Relaxed crystal structures

TaGeSi (I4mm), relaxed in r2SCAN:
{"group": "I4mm", "cell": {"a": 3.325, "c": 8.303}, "sites": [["Ta", "2a", 0, 0, 0], ["Si", "2a", 0, 0, 0.3382], ["Ge", "2a", 0, 0, 0.6694]]}

TiMoGeSi3 (P4mm), relaxed in r2SCAN:
{"group": "P4mm", "cell": {"a": 3.211, "c": 8.214}, "sites": [["Mo", "1a", 0, 0, 0], ["Si", "1b", 0.5, 0.5, 0.1607], ["Si", "1a", 0, 0, 0.3173], ["Ti", "1b", 0.5, 0.5, 0.4909], ["Ge", "1a", 0, 0, 0.6692], ["Si", "1b", 0.5, 0.5, 0.8434]]}

Mo2Al2GeSi (P4mm), relaxed in r2SCAN:
{"group": "P4mm", "cell": {"a": 3.232, "c": 8.41}, "sites": [["Mo", "1a", 0, 0, 0], ["Si", "1b", 0.5, 0.5, 0.1492], ["Al", "1a", 0, 0, 0.3179], ["Mo", "1b", 0.5, 0.5, 0.4934], ["Ge", "1a", 0, 0, 0.6504], ["Al", "1b", 0.5, 0.5, 0.8263]]}

V2GeSi3 (P4mm), relaxed in r2SCAN:
{"group": "P4mm", "cell": {"a": 3.154, "c": 7.858}, "sites": [["V", "1a", 0, 0, 0], ["Si", "1b", 0.5, 0.5, 0.1625], ["Si", "1a", 0, 0, 0.3275], ["V", "1b", 0.5, 0.5, 0.4913], ["Ge", "1a", 0, 0, 0.6614], ["Si", "1b", 0.5, 0.5, 0.8424]]}

Ta2GeSi3 (P4mm), relaxed in r2SCAN:
{"group": "P4mm", "cell": {"a": 3.297, "c": 8.227}, "sites": [["Ta", "1a", 0, 0, 0], ["Si", "1b", 0.5, 0.5, 0.1656], ["Si", "1a", 0, 0, 0.326], ["Ta", "1b", 0.5, 0.5, 0.4931], ["Ge", "1a", 0, 0, 0.6658], ["Si", "1b", 0.5, 0.5, 0.8375]]}

Li3MgGe3O8 (R-3m), relaxed in r2SCAN:
{"group": "R-3m", "cell": {"a": 5.901, "c": 14.386}, "sites": [["Ge", "9e", 0.5, 0, 0], ["Li", "9d", 0.5, 0, 0.5], ["Mg", "3b", 0, 0, 0.5], ["O", "6c", 0, 0, 0.2562], ["O", "18h", 0.4836, 0.5164, 0.2591]]}

Ru2Be3Ge (P4/mmm), relaxed in PBEsol:
{"group": "P4/mmm", "cell": {"a": 2.92, "c": 7.733}, "sites": [["Ge", "1c", 0.5, 0.5, 0], ["Ru", "2g", 0, 0, 0.1951], ["Be", "2h", 0.5, 0.5, 0.3436], ["Be", "1b", 0, 0, 0.5]]}

TaNbGeSi3 (P4mm), relaxed in r2SCAN:
{"group": "P4mm", "cell": {"a": 3.298, "c": 8.262}, "sites": [["Ta", "1a", 0, 0, 0], ["Si", "1b", 0.5, 0.5, 0.1655], ["Si", "1a", 0, 0, 0.3257], ["Nb", "1b", 0.5, 0.5, 0.4931], ["Ge", "1a", 0, 0, 0.6656], ["Si", "1b", 0.5, 0.5, 0.8379]]}

TaNbGeSi3 (P4mm), relaxed in PBEsol:
{"group": "P4mm", "cell": {"a": 3.28, "c": 8.255}, "sites": [["Ta", "1a", 0, 0, 0], ["Si", "1b", 0.5, 0.5, 0.1661], ["Si", "1a", 0, 0, 0.3264], ["Nb", "1b", 0.5, 0.5, 0.4934], ["Ge", "1a", 0, 0, 0.6653], ["Si", "1b", 0.5, 0.5, 0.8369]]}

Sc2GeSiO2 (P-4m2), relaxed in r2SCAN:
{"group": "P-4m2", "cell": {"a": 3.668, "c": 6.818}, "sites": [["Si", "1a", 0, 0, 0], ["Ge", "1b", 0.5, 0.5, 0], ["O", "1c", 0.5, 0.5, 0.5], ["O", "1d", 0, 0, 0.5], ["Sc", "2g", 0, 0.5, 0.3573]]}
